Relaxed structures: Fm-3m CaO(100) on Fm-3m Mg2Sn(111)

5 cells of CaO(100) on 3 of Mg2Sn(111), with [001] along [10-1]; the film is strained by +3.3% and −0.6% in the plane and −0.4% along its normal. The learned potential PET-MAD placed the film on the substrate, for up to three pairs of terminations. DFT then relaxed up to 6 Å on each side of the interface, with the rest of the substrate held and the rest of the film rigid, and the same atoms of each slab alone.

The interface (40 Ca, 36 Mg, 40 O and 18 Sn atoms), relaxed in r2SCAN+rVV10:
134
Lattice="4.7641 0 0 -2.382 12.3774 0 0 0 53.76" pbc="T T F"
Mg 0.002 -0.001 6.751
Mg 2.384 4.125 6.751
Mg 0.002 8.251 6.751
Sn 2.382 1.374 7.401
Sn 0 5.5 7.401
Sn 2.382 9.625 7.401
Mg 0.003 2.749 8.489
Mg 2.385 6.875 8.489
Mg 0.003 11 8.489
Mg 2.385 1.374 10.373
Mg 0.003 5.5 10.373
Mg 2.385 9.626 10.373
Sn 0 2.751 11.379
Sn 2.382 6.876 11.379
Sn 0 11.002 11.379
Mg 0 0 12.352
Mg 2.382 4.126 12.352
Mg 0 8.252 12.352
Mg 0 2.751 14.297
Mg 2.382 6.876 14.297
Mg 0 11.002 14.297
Sn 0 0 15.269
Sn 2.382 4.126 15.269
Sn 0 8.252 15.269
Mg 2.382 1.375 16.241
Mg 0 5.501 16.241
Mg 2.382 9.627 16.241
Mg 0 0 18.186
Mg 2.382 4.126 18.186
Mg 0 8.252 18.186
Sn 2.382 1.375 19.159
Sn 0 5.501 19.159
Sn 2.382 9.627 19.159
Mg 0 2.751 20.131
Mg 2.382 6.876 20.131
Mg 0 11.002 20.131
Mg 2.382 1.375 22.076
Mg 0 5.501 22.076
Mg 2.382 9.627 22.076
Sn 0 2.751 23.049
Sn 2.382 6.876 23.049
Sn 0 11.002 23.049
Mg 2.381 4.12 23.98
Mg 0 0.013 24.07
Mg 0 8.225 24.119
Mg -0.004 2.679 25.904
Mg 2.381 6.722 25.955
Mg -0.003 11.212 26.006
Sn 2.377 4.071 26.879
Mg 2.382 9.584 26.974
Sn -0.004 0.051 27.139
Sn 0 8.095 27.077
Mg 2.377 1.577 28.084
Mg -0.005 5.026 28.077
O 2.375 1.756 30.094
O -0.007 4.713 30.069
Ca -0.007 1.697 30.293
Ca 2.375 4.67 30.267
Ca -0.007 7.138 30.392
Ca 2.374 9.386 30.427
Ca -0.008 11.677 30.363
O 2.375 6.977 30.52
O -0.008 9.422 30.584
O 2.374 11.795 30.562
O -0.008 2.012 32.624
O 2.375 4.396 32.63
Ca 2.375 1.948 32.678
Ca -0.007 4.467 32.671
O -0.008 6.886 32.769
Ca 2.374 6.94 32.771
Ca -0.008 9.4 32.814
O 2.374 9.383 32.796
Ca 2.374 11.834 32.783
O -0.008 11.907 32.765
Ca -0.008 1.966 35.12
O 2.374 1.966 35.12
O -0.008 4.441 35.12
Ca 2.374 4.441 35.12
Ca -0.008 6.917 35.12
O 2.374 6.917 35.12
O -0.008 9.393 35.12
Ca 2.374 9.393 35.12
Ca -0.008 11.868 35.12
O 2.374 11.868 35.12
O -0.008 1.966 37.508
Ca 2.374 1.966 37.508
Ca -0.008 4.441 37.508
O 2.374 4.441 37.508
O -0.008 6.917 37.508
Ca 2.374 6.917 37.508
Ca -0.008 9.393 37.508
O 2.374 9.393 37.508
O -0.008 11.868 37.508
Ca 2.374 11.868 37.508
Ca -0.008 1.966 39.895
O 2.374 1.966 39.895
O -0.008 4.441 39.895
Ca 2.374 4.441 39.895
Ca -0.008 6.917 39.895
O 2.374 6.917 39.895
O -0.008 9.393 39.895
Ca 2.374 9.393 39.895
Ca -0.008 11.868 39.895
O 2.374 11.868 39.895
O -0.008 1.966 42.283
Ca 2.374 1.966 42.283
Ca -0.008 4.441 42.283
O 2.374 4.441 42.283
O -0.008 6.917 42.283
Ca 2.374 6.917 42.283
Ca -0.008 9.393 42.283
O 2.374 9.393 42.283
O -0.008 11.868 42.283
Ca 2.374 11.868 42.283
Ca -0.007 1.967 44.661
O 2.373 1.964 44.654
O -0.009 4.44 44.654
Ca 2.375 4.443 44.661
Ca -0.007 6.918 44.661
O 2.373 6.915 44.654
O -0.009 9.391 44.654
Ca 2.375 9.394 44.661
Ca -0.007 11.869 44.661
O 2.373 11.866 44.654
O -0.008 1.962 46.982
Ca 2.375 1.964 47.009
Ca -0.007 4.44 47.009
O 2.374 4.437 46.982
O -0.008 6.913 46.982
Ca 2.375 6.915 47.009
Ca -0.007 9.391 47.009
O 2.374 9.388 46.982
O -0.008 11.864 46.982
Ca 2.375 11.866 47.009

The strained slab of Fm-3m CaO(100) alone (40 Ca and 40 O atoms), relaxed in r2SCAN+rVV10:
80
Lattice="4.7641 0 0 -2.382 12.3774 0 0 0 30.24" pbc="T T F"
Ca -0.009 1.95 6.822
O 2.373 1.949 6.841
O -0.009 4.424 6.841
Ca 2.373 4.425 6.822
Ca -0.009 6.901 6.822
O 2.373 6.9 6.841
O -0.01 9.375 6.841
Ca 2.373 9.376 6.822
Ca -0.009 11.852 6.822
O 2.373 11.851 6.841
O -0.009 1.95 9.155
Ca 2.373 1.95 9.165
Ca -0.009 4.425 9.165
O 2.373 4.425 9.155
O -0.009 6.901 9.155
Ca 2.373 6.901 9.165
Ca -0.009 9.376 9.165
O 2.373 9.376 9.155
O -0.009 11.852 9.155
Ca 2.373 11.852 9.165
Ca -0.009 1.95 11.539
O 2.373 1.95 11.539
O -0.009 4.426 11.539
Ca 2.373 4.426 11.539
Ca -0.009 6.901 11.539
O 2.373 6.901 11.539
O -0.009 9.377 11.539
Ca 2.373 9.377 11.539
Ca -0.009 11.852 11.539
O 2.373 11.852 11.539
O -0.009 1.95 13.927
Ca 2.373 1.95 13.927
Ca -0.009 4.426 13.927
O 2.373 4.426 13.927
O -0.009 6.901 13.927
Ca 2.373 6.901 13.927
Ca -0.009 9.377 13.927
O 2.373 9.377 13.927
O -0.009 11.852 13.927
Ca 2.373 11.852 13.927
Ca -0.009 1.95 16.314
O 2.373 1.95 16.314
O -0.009 4.426 16.314
Ca 2.373 4.426 16.314
Ca -0.009 6.901 16.314
O 2.373 6.901 16.314
O -0.009 9.377 16.314
Ca 2.373 9.377 16.314
Ca -0.009 11.852 16.314
O 2.373 11.852 16.314
O -0.009 1.95 18.702
Ca 2.373 1.95 18.702
Ca -0.009 4.426 18.702
O 2.373 4.426 18.702
O -0.009 6.901 18.702
Ca 2.373 6.901 18.702
Ca -0.009 9.377 18.702
O 2.373 9.377 18.702
O -0.009 11.852 18.702
Ca 2.373 11.852 18.702
O 2.372 1.948 21.073
Ca -0.009 1.952 21.081
O -0.01 4.424 21.073
Ca 2.373 4.427 21.081
Ca -0.009 6.903 21.081
O 2.372 6.899 21.073
O -0.01 9.375 21.073
Ca 2.373 9.378 21.081
Ca -0.009 11.854 21.081
O 2.372 11.851 21.073
O -0.01 1.946 23.401
Ca 2.373 1.949 23.428
Ca -0.009 4.424 23.428
O 2.372 4.422 23.401
O -0.01 6.897 23.401
Ca 2.373 6.9 23.428
Ca -0.009 9.375 23.428
O 2.372 9.373 23.401
O -0.01 11.848 23.401
Ca 2.373 11.851 23.428
